Relaxed crystal structures

KAlSiO4 (R-3), relaxed in r2SCAN:
{"group": "R-3", "cell": {"a": 5.417, "c": 26.232}, "sites": [["K", "6c", 0, 0, 0.3008], ["Al", "6c", 0, 0, 0.0659], ["Si", "6c", 0, 0, 0.4387], ["O", "18f", 0.2343, 0.3514, 0.0834], ["O", "3a", 0, 0, 0], ["O", "3b", 0, 0, 0.5]]}

KTaSiO5 (P-3m1), relaxed in r2SCAN:
{"group": "P-3m1", "cell": {"a": 5.536, "c": 8.683}, "sites": [["K", "2d", "1/3", "2/3", 0.1828], ["Ta", "2d", "1/3", "2/3", 0.6231], ["Si", "2c", 0, 0, 0.1874], ["O", "1a", 0, 0, 0], ["O", "3f", 0.5, 0, 0.5], ["O", "6i", 0.1624, 0.8376, 0.7617]]}

KLi2LuO3 (P3m1), relaxed in r2SCAN:
{"group": "P3m1", "cell": {"a": 3.345, "c": 9.282}, "sites": [["K", "1a", 0, 0, 0], ["O", "1b", "1/3", "2/3", 0.1937], ["Lu", "1c", "2/3", "1/3", 0.3265], ["O", "1a", 0, 0, 0.4372], ["Li", "1a", 0, 0, 0.6329], ["O", "1c", "2/3", "1/3", 0.7536], ["Li", "1b", "1/3", "2/3", 0.7611]]}

KBiSiO5 (P321), relaxed in r2SCAN:
{"group": "P321", "cell": {"a": 5.383, "c": 8.858}, "sites": [["K", "2d", "1/3", "2/3", 0.943], ["Bi", "2d", "1/3", "2/3", 0.3792], ["Si", "2c", 0, 0, 0.1871], ["O", "6g", 0.2461, 0.3287, 0.222], ["O", "3f", 0.3491, 0, 0.5], ["O", "1a", 0, 0, 0]]}

KAgO (P63/mmc), relaxed in r2SCAN:
{"group": "P6_3/mmc", "cell": {"a": 3.908, "c": 8.442}, "sites": [["K", "2a", 0, 0, 0], ["Ag", "2c", "1/3", "2/3", 0.25], ["O", "2d", "1/3", "2/3", 0.75]]}

K2Ga2Ti3O10 (R3), relaxed in r2SCAN:
{"group": "R3", "cell": {"a": 5.152, "c": 26.919}, "sites": [["O", "3a", 0, 0, 0], ["Ga", "3a", 0, 0, 0.068], ["Ga", "3a", 0, 0, 0.9305], ["K", "3a", 0, 0, 0.3373], ["K", "3a", 0, 0, 0.652], ["Ti", "3a", 0, 0, 0.4657], ["Ti", "3a", 0, 0, 0.7926], ["Ti", "3a", 0, 0, 0.2139], ["O", "9b", 0.3535, -0.0004, 0.0842], ["O", "9b", 0.6583, 0.0032, 0.1617], ["O", "9b", 0.3054, 0.0122, 0.2492]]}

K3W4O12 (P4/mmm), relaxed in PBEsol:
{"group": "P4/mmm", "cell": {"a": 3.884, "c": 15.576}, "sites": [["K", "1c", 0.5, 0.5, 0], ["K", "2h", 0.5, 0.5, 0.2549], ["W", "2g", 0, 0, 0.1266], ["W", "2g", 0, 0, 0.3799], ["O", "1a", 0, 0, 0], ["O", "2g", 0, 0, 0.2506], ["O", "1b", 0, 0, 0.5], ["O", "4i", 0, 0.5, 0.1256], ["O", "4i", 0, 0.5, 0.3763]]}
